Relaxed structures from a DFT study of the aqueous equilibrium [Ti(C2H3O2)(OH)3(H2O)] + C2H4O2 ⇌ [TiO(C2H3O2)2(H2O)2] + H2O; ligand, in any protonation state: acetate

They can include metastable forms and fragments. Learned potentials proposed many of the starting structures.

A dissolved species (4 C, 12 H, 8 O and 1 Ti atoms, singlet), relaxed in B3LYP-D4 in a continuum of water:
25
pbc="F F F"
Ti -0.667 -0.31 -0.871
O 1.344 2.143 -2.236
C 1.893 1.217 -1.607
C 3.383 1.161 -1.416
O 1.217 0.246 -1.078
H 3.609 1.138 -0.338
H 3.767 0.225 -1.85
H 3.875 2.021 -1.885
O -0.392 -1.502 0.677
C -1.024 -1.827 1.761
C -0.258 -2.672 2.74
O -2.196 -1.464 1.981
H 0.075 -3.595 2.239
H 0.646 -2.127 3.055
H -0.87 -2.919 3.615
O -1.153 1.47 -1.934
O -2.657 -0.104 -0.182
O -0.859 -1.372 -2.102
O -0.459 1.411 1.012
H -1.657 2.126 -1.425
H -0.264 1.895 -2.155
H -2.687 -0.608 0.695
H -3.341 -0.485 -0.755
H -1.316 1.717 1.346
H -0.01 2.216 0.712

A dissolved species (4 C, 10 H, 7 O and 1 Ti atoms, singlet), relaxed in B3LYP-D4 in a continuum of water:
22
pbc="F F F"
Ti 0.124 -0.713 0.321
O 1.891 0.403 -0.097
C 2 0.768 1.117
C 3.101 1.655 1.592
O 1.093 0.345 1.908
H 3.532 1.246 2.518
H 3.874 1.77 0.823
H 2.672 2.641 1.832
O 0.041 -0.671 -1.804
C -1.161 -1.091 -1.81
C -1.894 -1.376 -3.078
O -1.689 -1.28 -0.666
H -1.54 -0.718 -3.883
H -2.977 -1.274 -2.931
H -1.677 -2.419 -3.365
O 0.801 -2.193 0.52
O -0.873 1.423 0.061
O -1.286 -0.867 1.94
H -0.819 1.996 0.842
H -1.814 1.403 -0.171
H -2.222 -0.835 1.68
H -1.176 -0.211 2.649

A dissolved species (4 C, 10 H, 7 O and 1 Ti atoms, singlet), relaxed in B3LYP-D4 in a continuum of water:
22
pbc="F F F"
Ti -0.597 -1.333 0.732
O 1.151 -0.162 0.1
C 1.801 -0.11 -0.961
C 2.87 0.908 -1.181
O 1.569 -0.925 -1.952
H 2.451 1.704 -1.82
H 3.189 1.344 -0.227
H 3.72 0.462 -1.716
O -1.555 0.278 -0.334
C -1.516 1.02 0.698
C -2.008 2.429 0.679
O -0.996 0.503 1.742
H -1.161 3.074 0.389
H -2.806 2.551 -0.064
H -2.347 2.735 1.678
O 0.478 -1.999 2.035
O -0.261 -2.287 -0.869
O -2.167 -2.111 1.165
H -0.994 -2.712 -1.341
H -2.985 -2.137 0.643
H 1.358 -1.67 2.279
H 0.808 -1.561 -1.674

A dissolved species (4 C, 8 H, 6 O and 1 Ti atoms, singlet), relaxed in B3LYP-D4 in a continuum of water:
19
pbc="F F F"
Ti 1.165 -0.477 0.396
O -0.829 -0.072 1.175
C -1.134 -1.274 0.931
C -2.487 -1.844 1.174
O -0.193 -1.994 0.421
H -3.085 -1.175 1.805
H -2.984 -1.965 0.197
H -2.399 -2.841 1.628
O 0.204 0.328 -1.387
C 0.674 1.464 -1.088
C 0.413 2.696 -1.881
O 1.391 1.504 -0.017
H -0.03 2.448 -2.853
H 1.345 3.265 -2.005
H -0.288 3.326 -1.308
O 2.399 -1.348 -0.568
O 1.895 -0.412 2.032
H 2.309 -1.767 -1.44
H 1.634 0.14 2.788

A dissolved species with 12 outer waters (4 C, 34 H, 19 O and 1 Ti atoms, singlet), relaxed in B3LYP-D4 in a continuum of water:
58
pbc="F F F"
Ti 0.466 -0.575 -0.884
O 2.451 0.1 -1.362
C 2.602 0.623 -0.216
C 3.867 1.28 0.219
O 1.594 0.534 0.56
H 4.333 0.648 0.993
H 4.558 1.403 -0.623
H 3.636 2.251 0.68
O 0.597 -0.966 -3.002
C -0.639 -1.243 -3.103
C -1.281 -1.628 -4.39
O -1.308 -1.145 -2.021
H -0.53 -1.858 -5.155
H -1.901 -0.782 -4.728
H -1.95 -2.486 -4.228
O 0.877 -2.094 -0.358
O -0.129 1.5 -1.562
O -1.013 -0.254 0.521
H 0.133 2.255 -0.987
H -1.11 1.575 -1.685
H -1.116 -0.891 1.28
H -1.109 0.664 0.899
O -2.831 1.313 -1.888
H -3.223 1.458 -0.993
H -2.659 0.355 -1.938
O -1.294 -2.016 2.516
H -1.199 -2.83 1.946
H -2.184 -2.053 2.899
O 2.056 3.855 2.29
H 1.757 3.056 2.775
H 1.796 4.602 2.851
O 2.511 -1.188 -5.023
H 1.822 -1.091 -4.331
H 2.516 -0.335 -5.482
O -3.817 1.859 0.646
H -4.284 1.108 1.042
H -2.981 1.937 1.155
O -2.917 -3.225 -1.09
H -3.7 -2.853 -0.657
H -2.44 -2.449 -1.458
O -1.25 2.143 1.689
H -0.776 2.763 1.087
H -0.575 1.917 2.371
O -0.889 -3.94 0.692
H -1.658 -3.784 0.095
H -0.18 -3.387 0.291
O 2.532 -2.397 1.941
H 1.965 -2.288 1.149
H 2.013 -1.995 2.668
O 0.437 3.65 0.084
H 0.196 4.534 -0.231
H 1.077 3.789 0.828
O 1.024 1.385 3.07
H 0.982 0.556 3.598
H 1.313 1.072 2.181
O 0.882 -1.238 3.97
H 0.047 -1.565 3.554
H 0.907 -1.629 4.856

A dissolved species with 12 outer waters (4 C, 34 H, 19 O and 1 Ti atoms, singlet), relaxed in B3LYP-D4 in a continuum of water:
58
pbc="F F F"
Ti -0.141 0.24 -0.299
O 1.401 1.619 -0.772
C 1.846 1.596 0.422
C 3.018 2.413 0.848
O 1.204 0.857 1.233
H 2.642 3.404 1.154
H 3.518 1.949 1.708
H 3.715 2.55 0.012
O -0.689 0.852 -2.261
C -1.813 0.249 -2.191
C -2.791 0.277 -3.314
O -2.042 -0.348 -1.096
H -2.268 0.147 -4.272
H -3.267 1.272 -3.324
H -3.563 -0.491 -3.18
O 0.69 -1.152 -0.746
O -1.275 2.108 0.287
O -1.044 -0.575 1.384
H -1.026 2.443 1.186
H -2.254 1.96 0.334
H -2.029 -0.725 1.385
H -0.799 -0.223 2.284
O -0.562 2.909 2.795
H -1.26 3.377 3.277
H -0.471 2.039 3.249
O -3.949 1.579 0.438
H -4.422 2.099 1.105
H -3.955 0.655 0.777
O 3.238 1.461 -3.642
H 3.814 1.272 -4.399
H 3.131 0.594 -3.181
O -0.322 0.335 3.795
H -0.857 0.024 4.541
H 0.564 -0.111 3.883
O -0.838 -3.462 -0.864
H -0.438 -4.064 -0.218
H -0.292 -2.642 -0.815
O 4.44 -0.857 0.084
H 4.024 -0.844 -0.803
H 3.77 -1.322 0.627
O 2.912 -0.919 -2.3
H 3.009 -1.72 -2.836
H 2.063 -1.034 -1.801
O 2.076 -0.899 3.795
H 2.191 -1.582 4.473
H 2.114 -1.38 2.933
O -3.681 -1.031 1.349
H -3.703 -1.82 0.741
H -4.062 -1.326 2.189
O 2.237 -2.15 1.34
H 1.626 -1.86 0.622
H 2.236 -3.118 1.31
O -3.524 -3.1 -0.371
H -3.849 -3.95 -0.038
H -2.556 -3.238 -0.531
O 0.617 2.093 -4.421
H 1.55 1.895 -4.181
H 0.098 1.677 -3.702

A dissolved species with 12 outer waters (4 C, 34 H, 19 O and 1 Ti atoms, singlet), relaxed in B3LYP-D4 in a continuum of water:
58
pbc="F F F"
Ti 0.516 0.193 0.548
O 1.998 1.702 -0.073
C 2.209 2.24 -1.174
C 3.065 3.455 -1.313
O 1.676 1.788 -2.278
H 2.406 4.31 -1.536
H 3.612 3.648 -0.383
H 3.756 3.338 -2.16
O -0.734 1.924 0.147
C -0.497 2.427 1.291
C -0.99 3.777 1.682
O 0.231 1.721 2.064
H -0.215 4.507 1.393
H -1.915 4.023 1.145
H -1.133 3.838 2.769
O 1.802 -0.643 1.493
O 0.653 -0.31 -1.263
O -0.947 -0.78 0.958
H 0.066 -1.022 -1.63
H -1.74 -0.797 0.348
H 2.582 -0.229 1.966
H 1.157 0.936 -2.058
O -1.513 2.941 -2.261
H -1.192 2.663 -1.372
H -0.764 2.771 -2.853
O -0.997 -3.381 1.943
H -1 -2.434 1.681
H -1.945 -3.653 1.948
O -3.488 1.038 -2.478
H -2.794 1.744 -2.439
H -4.316 1.486 -2.251
O -0.842 -2.417 -2.074
H -0.781 -2.745 -2.984
H -0.433 -3.119 -1.489
O -4.931 -2.5 0.215
H -4.213 -1.98 -0.231
H -5.393 -2.96 -0.501
O 2.378 2.71 3.51
H 1.564 2.449 3.024
H 2.673 3.528 3.082
O 3.06 -1.465 -2.094
H 2.245 -0.989 -1.811
H 3.771 -0.813 -2.004
O -2.886 -1.07 -0.853
H -3.113 -0.282 -1.409
H -2.27 -1.612 -1.401
O 3.825 0.5 2.792
H 3.4 1.354 3.063
H 4.532 0.753 2.178
O -3.655 -4.184 1.956
H -3.716 -5.082 1.598
H -4.139 -3.616 1.303
O 2.735 -2.989 0.225
H 2.983 -2.553 -0.621
H 2.413 -2.236 0.767
O 0.279 -4.151 -0.369
H 1.18 -3.787 -0.19
H -0.217 -3.964 0.467

A dissolved species with 12 outer waters (4 C, 34 H, 19 O and 1 Ti atoms, singlet), relaxed in B3LYP-D4 in a continuum of water:
58
pbc="F F F"
Ti 0.5 0.089 -0.348
O 2.325 1.044 -1.084
C 3.365 0.584 -1.587
C 4.556 1.44 -1.861
O 3.469 -0.672 -1.93
H 4.494 2.376 -1.294
H 5.48 0.894 -1.624
H 4.57 1.669 -2.94
O -0.293 1.343 -1.921
C -0.368 2.34 -1.14
C -0.826 3.684 -1.595
O 0.006 2.134 0.065
H 0.07 4.303 -1.77
H -1.394 3.609 -2.531
H -1.422 4.169 -0.81
O 1.338 -0.103 1.235
O 1.056 -1.318 -1.481
O -1.148 -0.591 0.016
H 0.583 -2.189 -1.434
H -1.73 -0.959 -0.709
H 2.029 0.518 1.614
H 2.564 -1.126 -1.772
O -3.805 -2.66 2.215
H -4.439 -2.965 1.548
H -2.921 -2.938 1.875
O -0.494 -3.562 -1.361
H -0.353 -4.259 -2.019
H -1.308 -3.083 -1.646
O 0.543 -1.815 3.25
H 0.9 -1.216 2.554
H -0.018 -2.43 2.733
O -1.307 0.083 4.153
H -0.642 -0.597 3.893
H -1.951 0.091 3.403
O -0.364 2.621 4.385
H -0.669 1.677 4.303
H 0.164 2.644 5.197
O -3.035 0.031 1.99
H -2.367 -0.079 1.277
H -3.424 -0.868 2.078
O -2.075 -0.579 -4.254
H -1.087 -0.644 -4.304
H -2.403 -1.067 -5.024
O 1.101 3.512 2.226
H 0.558 3.204 2.994
H 0.645 3.147 1.438
O -1.206 -3.02 1.373
H -1.163 -2.118 0.98
H -0.946 -3.585 0.621
O 3.075 1.655 2.195
H 3.347 1.462 3.105
H 2.424 2.404 2.268
O -2.543 -1.804 -1.907
H -2.446 -1.364 -2.797
H -3.489 -1.966 -1.78
O 0.649 -0.732 -4.179
H 1.011 -1.493 -4.656
H 0.814 -0.926 -3.227
